Relaxed structures: amorphous Zr59Nb23Bi18 oxide

A learned potential made each cell by melting and quenching, and DFT then relaxed it at 0 K.

A cell of the glass, with its volume free (Bi6Nb8O69Zr20), relaxed in r2SCAN+rVV10:
103
Lattice="11.1092 0 0 0 11.1092 0 0 0 11.1092" pbc="T T T"
O 5.715 8.416 0.034
O 0.966 0.489 0.428
Nb 10.317 4.189 0.421
Zr 7.283 10.622 0.523
O 3.628 1.667 0.632
O 10.736 6.069 0.7
O 8.336 8.568 0.789
O 0.531 8.795 0.773
O 2.839 6.917 0.945
O 5.662 5.828 0.968
Zr 7.192 4.488 1.154
Zr 1.757 2.361 1.298
O 3.089 4.222 1.265
O 2.839 9.868 1.416
O 7.363 1.127 1.704
O 7.963 6.198 1.922
Zr 6.414 7.633 1.88
O 9.235 3.767 1.956
O 0.688 4.088 2.148
O 6.145 9.842 2.07
Bi 9.58 7.638 2.294
Zr 0.696 10.544 2.324
Bi 4.531 0.127 2.482
O 0.287 1.577 2.561
Zr 2.936 8.044 2.631
O 6.561 3.705 2.955
Nb 2.645 4.687 3.074
O 4.831 7.562 3.072
O 2.813 2.565 3.157
O 10.058 10.263 3.158
Zr 7.242 1.955 3.487
O 7.772 8.17 3.515
O 1.341 8.902 3.581
Zr 10.607 3.384 3.67
O 4.301 4.983 3.709
O 1.944 6.387 3.682
O 3.762 9.833 3.883
O 1.52 0.221 4.188
O 9.095 2.044 4.156
O 5.773 0.784 4.318
O 10.246 5.166 4.568
O 1.559 4.1 4.679
Zr 10.319 0.302 4.841
Bi 5.599 9.013 5.031
Zr 2.252 2.087 5.079
Zr 5.618 4.596 5.195
O 7.151 5.829 5.197
O 0.154 2.094 5.335
Zr 2.157 9.689 5.38
Bi 8.565 7.297 5.451
O 4.303 2.807 5.563
O 6.81 2.807 5.618
Zr 0.734 5.856 5.63
O 8.636 0.128 5.914
O 3.723 8.349 5.874
O 0.075 10.01 6.014
O 3.312 0.496 6.07
Nb 5.427 1.405 6.322
O 1.27 7.746 6.324
O 4.673 5.577 6.551
O 5.79 10.62 6.555
O 7.257 8.496 6.654
Bi 8.614 2.506 6.936
O 10.033 6.216 7.103
O 2.142 2.531 7.174
O 1.516 5.113 7.249
Zr 7.72 10.403 7.515
Bi 3.53 6.994 7.618
O 1.97 10.191 7.581
O 6.939 1.402 7.662
Zr 0.319 8.857 7.809
O 9.44 9.213 7.943
Nb 2.618 0.832 7.979
O 8.093 4.399 7.987
O 4.492 1.543 8.121
O 5.014 8.626 8.293
O 9.277 0.817 8.485
Nb 9.219 5.639 8.715
Zr 1.562 3.827 8.824
O 0.947 1.539 8.993
O 10.716 4.596 9.291
O 8.049 7.122 9.324
O 5.147 6.234 9.417
O 10.681 7.412 9.414
Nb 6.158 7.854 9.45
O 2.005 8.343 9.472
O 7.435 9.677 9.532
O 0.102 10.088 9.549
O 3.435 3.397 9.613
O 3.213 0.237 9.72
O 2.311 5.598 9.802
Nb 10.419 0.895 9.943
Zr 9.37 8.886 10.027
Nb 4.691 1.92 10.237
O 5.924 0.58 10.576
Zr 1.995 9.998 10.625
O 8.613 4.772 10.729
O 9.784 2.363 10.808
Zr 4.107 5.094 10.839
Zr 1.17 6.964 10.795
O 0.964 3.437 10.901
O 5.67 3.458 10.911
O 9.298 10.785 11.048

A cell of the glass, with its volume free (Bi6Nb8O69Zr20), relaxed in r2SCAN+rVV10:
103
Lattice="11.0104 0 0 0 11.0104 0 0 0 11.0104" pbc="T T T"
O 10.313 6.568 0.045
Zr 4.818 10.33 0.232
O 9.018 0.359 0.33
Nb 1.944 3.826 0.381
O 10.608 3.673 0.584
O 5.079 8.279 0.646
Nb 8.63 9.332 0.555
Zr 10.735 1.465 0.656
O 10.504 9.165 0.808
O 6.765 10.464 0.933
O 6.556 2.795 1.213
O 3.487 4.361 1.203
O 1.579 2.202 1.385
O 6.053 5.19 1.57
O 1.889 8.65 1.637
O 3.732 0.127 1.671
O 8.057 7.995 1.707
O 8.618 4.854 1.814
Zr 7.578 1.047 1.936
Zr 6.203 7.196 2.033
O 9.309 2.103 2.236
O 1.273 4.86 2.162
O 0.315 0.325 2.381
Zr 10.4 4.126 2.69
O 4.299 6.716 2.768
Zr 2.313 0.908 2.973
Zr 6.89 3.963 3.019
O 8.526 10.681 3.147
Zr 3.059 5.177 3.2
Bi 0.405 8.401 3.204
Bi 3.702 8.779 3.431
O 6.401 1.838 3.473
O 6.1 8.649 3.547
O 2.902 2.792 3.801
O 10.491 5.923 3.843
O 0.109 2.742 3.886
O 4.944 4.325 3.944
O 7.099 6.017 3.851
O 1.772 9.948 3.927
O 2.067 7.18 3.998
Zr 10.238 0.746 4.068
O 8.742 4.048 4.155
O 3.818 0.491 4.488
O 8.91 7.969 4.644
Zr 4.754 2.275 4.689
Nb 8.862 6.133 4.715
Bi 7.544 9.612 4.821
O 1.232 1.048 5.07
O 2.231 4.898 5.159
O 8.781 1.604 5.254
O 10.168 10.195 5.326
O 6.639 3.523 5.393
Zr 1.337 3.117 5.476
Zr 5.935 5.523 5.698
O 4.236 6.521 5.736
O 3.488 8.938 5.699
Zr 2.053 10.41 6.02
Nb 8.429 3.159 6.082
O 10.503 3.744 6.203
Zr 2.18 6.843 6.16
O 8.274 5.355 6.336
O 6.665 7.503 6.3
O 1.03 8.554 6.328
O 4.375 2.404 6.675
O 5.604 10.26 6.78
Zr 4.926 8.26 6.981
O 6.809 1.672 7.301
Zr 10.307 9.48 7.323
O 1.567 2.727 7.504
O 0.969 5.785 7.455
O 3.219 0.274 7.647
O 5.807 5.14 7.62
O 0.738 10.926 7.581
Nb 5.162 0.785 7.698
O 9.694 7.576 7.765
O 9.013 2.858 7.894
O 8.817 10.622 7.88
O 3.294 7.327 7.97
Zr 10.91 3.743 8.261
Bi 4.005 4.229 8.433
Bi 7.669 6.977 8.465
Zr 1.731 1.122 8.928
O 5.584 8.196 8.893
Bi 8.123 1.226 9.02
O 9.72 5.232 9.026
Zr 0.268 6.732 9.133
O 0.312 8.826 9.25
O 5.401 0.338 9.509
O 10.908 2.044 9.549
O 5.409 3.089 9.564
O 1.247 4.756 9.819
O 2.724 2.575 10.042
Zr 3.978 7.43 9.953
O 8.244 8.696 9.951
O 4.726 5.56 10.123
O 3.211 9.524 10.235
O 8.001 3.572 10.295
O 1.947 7.29 10.368
O 7.428 5.947 10.61
O 1.122 0.085 10.655
Nb 6.281 4.176 10.83
Nb 1.318 9.149 10.888
Nb 9.17 5.133 10.991

A cell of the glass, with its volume free (Bi6Nb8O69Zr20), relaxed in r2SCAN+rVV10:
103
Lattice="11.1495 0 0 0 11.1495 0 0 0 11.1495" pbc="T T T"
O 1.178 8.104 0.106
O 10.32 2.164 0.246
Zr 9.626 4.985 0.205
Zr 7.097 10.004 0.232
Nb 3.804 11.063 0.26
O 3.785 9.222 0.433
Nb 0.65 0.934 0.533
O 1.772 2.584 0.628
Zr 3.005 7.295 0.586
O 6.404 5.497 0.728
Zr 10.45 8.423 1.124
O 3.698 4.347 1.203
O 8.481 3.828 1.326
O 9.263 6.665 1.404
O 0.095 10.4 1.427
O 8.53 9.261 1.473
O 11.033 4.283 1.629
O 5.895 11.127 1.565
Zr 7.251 7.223 1.834
O 3.114 0.345 1.929
O 1.813 6.168 1.962
O 6.129 2.824 2.101
O 4.719 6.952 2.076
Zr 1.911 4.038 2.235
Nb 9.733 2.736 2.257
Zr 5.339 4.743 2.437
O 8.43 1.373 2.464
O 0.144 1.523 2.457
O 2.71 8.428 2.752
Nb 6.531 1.086 2.955
O 11.011 8.404 3.12
O 6.403 8.546 3.18
O 6.893 5.807 3.397
O 2.512 2.617 3.505
Bi 10.774 10.596 3.571
Zr 1.334 7.079 3.685
Nb 4.327 8.129 3.669
Zr 3.234 0.89 3.909
O 9.65 3.502 3.944
O 4.17 4.82 3.957
O 5.156 1.477 4.109
O 1.502 4.959 4.153
O 4.521 9.908 4.261
O 1.616 10.751 4.263
O 7.385 0.061 4.38
O 3.004 7.156 4.895
O 10.925 6.526 5.112
Zr 6.66 9.51 5.099
Zr 10.958 4.426 5.23
O 5.483 7.737 5.482
O 8.29 8.383 5.501
O 0.318 2.484 5.643
Bi 7.023 6.138 5.596
Zr 3.225 5.127 5.727
O 0.135 9.46 5.75
O 2.856 0.886 6.034
Bi 8.881 2.003 6.147
O 6.914 2.794 6.135
O 5.231 5.219 6.347
Nb 1.647 10.535 6.345
O 9.223 4.362 6.381
Zr 10.13 7.92 6.388
O 3.59 3.282 6.654
O 1.269 4.575 6.766
O 6.031 10.237 6.998
Zr 1.711 2.403 7.066
Zr 5.546 3.438 7.378
O 2.549 9.362 7.397
O 0.8 0.51 7.547
O 3.122 6.203 7.565
O 9.053 6.539 7.574
O 8.257 0.734 7.941
Bi 4.361 7.939 7.86
O 9.882 2.744 8.025
O 0.529 7.303 7.989
O 9.699 9.124 7.961
O 7.085 4.623 8.242
Nb 8.994 4.641 8.337
O 6.494 7.29 8.356
Nb 6.532 0.02 8.524
O 5.836 1.778 8.601
Zr 1.37 5.591 8.616
O 1.898 3.248 8.926
Zr 8.386 7.916 9.036
Bi 0.446 9.203 9.232
O 10.632 5.047 9.439
O 7.688 9.822 9.444
O 4.892 4.244 9.508
Zr 9.375 1.523 9.602
Zr 6.044 5.982 9.919
O 8.635 3.483 9.99
O 8.298 6.022 9.988
O 4.321 7.07 10.036
O 5.37 10.633 10.034
O 10.764 0.151 10.146
O 9.937 8.251 10.341
O 2.264 5.495 10.416
Zr 3.155 3.524 10.472
O 2.141 0.154 10.565
O 7.654 0.881 10.628
Bi 6.443 2.732 10.942
O 4.371 1.86 10.955
O 6.778 7.994 11.118

A cell of the glass, with its volume free (Bi7Nb7O68Zr20), relaxed in r2SCAN+rVV10:
102
Lattice="11.1854 0 0 0 11.1854 0 0 0 11.1854" pbc="T T T"
Zr 2.369 6.476 0.025
O 7.071 2.668 0.115
Zr 10.496 4.702 0.059
O 2.174 8.634 0.066
O 6.003 10.78 0.096
O 4.28 2.019 0.442
Zr 5.293 3.855 0.41
Zr 9.981 8.161 0.573
O 10.075 2.284 0.766
O 3.586 4.9 0.763
O 10.922 9.857 1.038
Zr 6.832 9.022 1.137
O 4.616 9.041 1.214
O 1.733 11.114 1.328
Bi 2.149 3.176 1.529
O 0.951 5.032 1.548
Nb 10.919 0.664 1.59
O 9.132 4.443 1.668
Zr 7.656 5.822 1.69
Bi 4.816 0.315 1.784
Zr 8.23 2.49 1.784
O 8.406 7.849 2.036
O 2.565 7.152 2.103
O 6.494 4.093 2.183
O 6.046 7.262 2.21
O 11.172 7.551 2.19
O 9.12 0.545 2.317
Zr 1.325 9.225 2.38
O 6.515 1.373 2.548
O 0.575 1.927 2.731
O 6.558 9.954 2.891
Zr 4.236 7.977 2.998
O 3.139 9.596 3.31
Nb 1.091 6.261 3.352
O 0.38 10.653 3.477
O 2.84 3.151 3.567
O 7.613 5.849 3.804
Zr 7.63 0.312 4.027
Bi 2.118 0.711 3.97
O 8.264 2.518 3.968
Zr 7.254 7.933 4.02
O 0.237 4.893 4.237
O 2.653 5.759 4.297
Bi 6.657 3.97 4.434
O 1.161 7.962 4.421
O 8.484 9.56 4.385
O 5.385 8.128 4.649
Zr 1.885 4.018 5.249
O 6.271 0.19 5.434
O 1.453 1.931 5.666
O 9.081 0.376 5.763
O 8.038 7.667 5.941
O 2.243 10.573 5.858
O 8.294 4.454 6.041
O 5.834 5.584 6.019
Bi 9.79 2.76 6.112
Zr 1.494 8.737 6.29
Nb 8.984 9.757 6.258
O 10.679 9.249 6.582
Bi 4.872 10.15 6.616
O 0.352 4.125 6.786
Nb 7.423 6.017 6.8
O 3.306 8.093 6.928
O 2.792 4.327 7.015
Zr 1.857 0.82 7.408
O 3.911 0.736 7.495
O 0.819 7.178 7.558
Bi 4.076 6.296 7.812
O 8.005 9.856 7.85
O 8.839 2.398 7.971
O 6.207 7.138 8.02
O 0.145 1.884 8.14
O 8.915 7.006 8.329
O 1.389 10.278 8.327
Nb 1.352 3.965 8.467
O 7.275 4.909 8.51
O 2.54 2.353 8.81
Nb 10.743 7.023 8.845
O 5.367 9.93 8.763
O 6.297 1.178 8.907
O 10.835 5.132 9.011
Zr 7.308 2.951 9.263
Zr 4.318 1.467 9.439
O 2.248 5.286 9.434
O 5.195 3.414 9.581
Zr 7.282 10.589 9.567
Nb 10.162 1.997 9.693
Zr 7.286 6.661 9.691
O 10.811 8.725 9.819
O 3.786 7.24 9.875
O 8.673 0.866 9.965
O 9.145 3.611 10.112
O 3.248 10.933 10.19
O 0.562 3.304 10.337
Zr 4.317 9.14 10.377
Zr 1.218 10.204 10.374
O 6.264 8.213 10.487
O 0.067 0.648 10.674
O 0.287 6.617 10.84
O 8.416 9.418 11.044
O 8.941 6.393 11.076
O 6.48 5.503 11.161

A cell of the glass, with its volume free (Bi6Nb8O69Zr20), relaxed in r2SCAN+rVV10:
103
Lattice="11.1751 0 0 0 11.1751 0 0 0 11.1751" pbc="T T T"
Bi 8.939 6.217 0.082
Zr 10.873 3.288 0.174
O 1.645 4.334 0.15
O 4.953 7.832 0.187
Zr 3.559 9.375 0.171
O 7.041 0.531 0.371
O 9.607 10.151 0.606
O 7.81 8.365 0.692
O 9.711 1.743 0.757
O 1.444 9.774 0.855
O 6.951 5.814 1.03
Zr 11.139 0.199 1.153
O 4.171 11.011 1.233
O 4.429 4.104 1.348
Nb 2.841 3.252 1.379
O 10.451 4.829 1.435
O 1.67 6.751 1.52
Nb 6.067 7.532 1.595
O 7.276 2.972 1.747
O 0.871 2.113 1.758
O 10.549 7.617 2.174
O 3.408 8.645 2.172
Zr 9.086 8.963 2.342
O 5.953 9.331 2.397
Zr 6.181 4.512 2.457
Zr 1.386 8.677 2.651
O 1.809 4.322 2.769
O 5.156 6.381 2.791
Zr 0.205 5.69 2.932
O 11.015 10.128 2.905
O 3.104 2.166 2.953
Bi 6.958 1.114 3.057
O 7.724 7.562 3.121
O 8.483 10.733 3.395
Nb 4.438 9.782 3.484
Nb 1.235 2.509 3.801
O 4.949 0.394 4.036
O 5.32 3.367 4.02
O 7.386 5.19 4.002
O 10.739 1.36 4.067
O 1.201 7.193 4.127
O 2.529 9.835 4.146
O 11.066 3.83 4.239
O 10.066 6.091 4.45
Bi 3.382 5.554 4.487
O 7.711 2.309 4.728
Nb 8.352 6.786 4.747
O 9.396 8.594 4.663
O 5.005 8.711 4.847
Zr 9.985 10.663 4.798
O 1.949 1.164 5.028
Zr 3.997 1.981 5.116
O 2.557 3.537 5.151
Zr 9.636 2.718 5.326
Zr 6.622 4.063 5.696
O 0.316 9.609 5.684
O 5.046 5.419 5.825
Zr 0.018 7.51 5.858
O 3.184 7.151 6.02
O 8.698 4.373 6.067
Zr 2.116 10.535 6.105
O 7.139 6.729 6.241
O 9.422 0.702 6.319
O 3.879 0.346 6.502
O 5.283 2.686 6.579
O 1.174 5.81 6.604
Zr 5.272 7.562 6.585
O 9.462 6.97 6.703
O 10.884 2.665 6.906
O 3.108 9.204 7.403
O 5.948 9.236 7.492
Zr 0.88 4.104 7.747
O 0.833 8.066 7.725
O 1.083 0.185 7.839
O 6.93 4.423 7.817
Nb 8.578 5.609 7.815
Nb 2.507 7.035 7.815
O 2.54 2.928 8.015
Zr 4.541 10.425 8.157
Zr 10.198 1.02 8.254
O 4.345 6.89 8.265
O 10.175 4.915 8.353
Bi 4.891 3.523 8.55
O 9.827 10.249 8.768
O 4.397 1.284 8.949
O 2.017 5.514 8.985
Zr 2.147 1.39 9.302
O 8.575 1.419 9.295
O 8.098 6.631 9.285
O 0.363 2.755 9.421
Bi 0.603 9.527 9.477
O 2.856 10.568 9.72
O 2.492 7.814 10.074
O 5.325 10.221 10.108
Bi 7.965 10.047 10.296
O 0.467 0.517 10.39
O 5.991 2.735 10.353
O 11.102 6.868 10.425
O 9.07 4.027 10.626
Nb 1.571 6.322 10.849
Zr 5.048 0.892 10.933
Zr 7.892 2.413 10.955
O 3.103 2.019 11.087

A cell of the glass, with its volume free (Bi6Nb8O69Zr20), relaxed in r2SCAN+rVV10:
103
Lattice="11.2268 0 0 0 11.2268 0 0 0 11.2268" pbc="T T T"
O 7.814 7.404 0.053
O 5.365 6.843 0.151
Bi 9.652 11.214 0.162
O 8.973 2.107 0.266
Zr 3.96 3.663 0.276
O 3.033 5.619 0.301
O 4.846 1.747 0.431
Zr 6.92 2.39 0.473
O 1.166 10.046 0.465
O 7.704 10.506 0.64
O 10.176 8.833 0.849
Nb 7.102 5.804 0.919
O 0.105 4.089 0.973
O 5.324 9.377 1.026
O 5.821 4.09 1.225
O 0.459 6.757 1.373
O 2.718 8.352 1.532
O 8.852 5.512 1.632
Zr 3.196 10.436 1.579
Nb 0.619 8.568 1.751
O 2.912 3.499 1.926
Zr 1.665 5.012 1.861
O 2.14 0.901 2.004
Zr 4.442 7.34 1.974
O 10.431 0.354 2.211
O 6.885 1.35 2.215
Zr 6.499 10.577 2.292
O 6.426 6.511 2.519
O 3.382 5.969 3.034
O 4.569 11.069 3.001
O 1.591 9.911 3.065
Nb 0.713 0.736 3.185
Bi 5.119 2.557 3.238
Zr 10.043 6.176 3.16
O 11.12 8.104 3.5
O 5 8.356 3.592
O 0.685 5.265 3.673
O 7.268 9.572 3.801
O 6.805 3.7 3.946
O 0.664 2.401 4.018
O 8.511 7.113 4.021
O 9.638 4.613 4.385
Nb 6.785 7.783 4.381
O 4.108 3.766 4.89
Nb 1.222 8.993 4.928
O 0.525 11.081 4.944
O 5.774 1.441 4.984
Zr 3.6 5.71 5.014
O 2.205 7.399 5.147
O 5.507 6.354 5.194
Zr 0.221 3.941 5.283
Zr 8.032 3.743 5.393
Bi 4.71 10.806 5.358
O 3.222 1.182 5.57
O 9.73 2.686 6.022
O 2.543 9.895 5.991
O 1.999 4.873 6.087
O 6.908 8.136 6.226
O 11.22 8.709 6.232
Zr 4.807 2.633 6.437
O 7.932 5.434 6.413
Zr 1.598 0.48 6.604
O 7.525 10.756 6.743
O 10.903 5.111 6.997
O 0.903 2.515 7.097
O 7.032 2.459 7.151
O 5.551 4.455 7.19
Zr 5.956 6.61 7.243
Bi 1.48 6.606 7.301
O 5.085 0.701 7.412
O 10.928 0.258 7.474
O 3.842 6.514 7.453
Bi 9.59 9.684 7.533
Zr 10.114 2.093 7.894
O 3.368 2.691 7.898
Zr 9.247 5.678 7.977
Nb 7.002 0.58 8.075
O 9.843 7.536 8.226
O 2.144 11.002 8.523
Nb 1.826 3.389 8.723
O 8.883 3.704 8.69
O 8.774 0.795 8.83
Zr 6.736 3.943 8.792
O 7.25 5.945 8.756
O 2.071 5.211 8.992
O 5.411 7.815 9.033
O 11.209 2.962 9.479
O 8.305 9.162 9.543
O 11.105 9.368 9.486
O 6.073 10.692 9.469
Bi 4.238 0.857 9.624
O 2.416 7.997 9.568
O 6.444 2.108 9.698
Zr 3.922 6.428 9.735
O 4.881 4.609 9.793
Nb 1.728 9.688 9.836
O 9.928 5.815 10.082
O 2.524 2.708 10.309
Zr 9.634 7.846 10.308
Zr 6.44 8.872 10.459
O 3.392 10.433 10.768
Zr 9.894 3.923 10.886
O 7.678 4.269 10.915
